Relaxed structures from a DFT study of the aqueous cleavage of the Si-O bond of SiH2(OH)-OSiH3 (a cluster model of hydrogen silsesquioxane) by HF; 3 further explicit waters

They can include metastable forms and fragments. Learned potentials proposed many of the starting structures.

The reactants' complex (1 F, 13 H, 5 O and 2 Si atoms, singlet), relaxed in B3LYP-D4 in a continuum of water:
21
pbc="F F F"
O -0.971 -1.403 0.715
Si 0.401 -2.258 1.022
O 1.733 -1.454 0.508
Si 2.412 -0.066 -0.061
F -0.92 1.619 -2.249
O -1.669 -0.964 -1.798
O -1.191 1.103 1.819
O -0.461 2.71 -0.162
H -1.245 -1.265 -0.242
H 0.374 -3.56 0.321
H 0.467 -2.418 2.488
H 3.876 -0.275 -0.137
H 2.114 1.063 0.853
H 1.878 0.241 -1.409
H -0.704 2.084 -1.352
H -1.189 -1.537 -2.416
H -1.379 -0.05 -2.017
H -2.104 1.257 2.105
H -1.179 0.184 1.459
H -0.731 2.116 0.601
H 0.489 2.874 -0.048

The products' complex (1 F, 13 H, 5 O and 2 Si atoms, singlet), relaxed in B3LYP-D4 in a continuum of water:
21
pbc="F F F"
O -1.632 -1.117 -0.857
Si -2.4 -0.129 0.188
O 1.499 0.037 0.923
Si 1.32 0.681 2.436
F -1.804 1.377 0.041
O -0.229 0.172 -2.936
O 0.537 -2.304 -0.023
O 1.404 1.552 -1.234
H -0.82 -1.629 -0.537
H -2.167 -0.527 1.59
H -3.819 -0.032 -0.194
H 0.132 1.569 2.505
H 2.52 1.463 2.832
H 1.147 -0.464 3.359
H 1.487 0.632 0.114
H -0.81 -0.298 -2.299
H -0.826 0.741 -3.446
H 0.389 -2.935 0.698
H 0.966 -1.516 0.397
H 0.835 1.085 -1.898
H 2.271 1.642 -1.657

An intermediate (1 F, 13 H, 5 O and 2 Si atoms, singlet), relaxed in B3LYP-D4 in a continuum of water:
21
pbc="F F F"
O 1.658 -0.706 -0.374
Si 1.055 -0.314 -1.933
O -0.425 0.369 -1.181
Si -0.714 1.888 -0.638
F 2.509 -1.004 -2.642
O -0.061 0.729 3.092
O -1.92 -1.47 0.071
O 0.165 -1.356 1.562
H 0.821 -1.086 0.803
H 0.237 -1.327 -2.645
H 1.43 1.008 -2.508
H -2.034 1.902 0.041
H 0.321 2.336 0.336
H -0.741 2.87 -1.754
H 2.517 -1.156 -0.393
H 0.312 1.504 2.639
H -0.99 0.963 3.254
H -2 -2.292 -0.437
H -1.471 -0.818 -0.534
H -0.726 -1.497 1.074
H 0.057 -0.544 2.166

An intermediate (1 F, 13 H, 5 O and 2 Si atoms, singlet), relaxed in B3LYP-D4 in a continuum of water:
21
pbc="F F F"
O -0.064 1.958 0.28
Si 1.458 1.5 -0.261
O 1.026 -0.297 0.651
Si 0.612 -0.533 2.258
F 1.824 2.956 -1.036
O -1.871 -1.438 -1.91
O -2.395 0.547 -0.12
O 0.52 -2.205 -0.965
H -0.283 2.887 0.108
H 1.541 0.657 -1.465
H 2.553 1.568 0.722
H -0.858 -0.502 2.428
H 1.138 -1.848 2.688
H 1.245 0.567 3.016
H -1.849 -1.034 -2.791
H 1.169 -2.251 -1.683
H -2.087 -0.695 -1.288
H -2.625 0.146 0.732
H -1.554 1.034 0.05
H 0.844 -1.063 -0.016
H -0.344 -1.953 -1.396
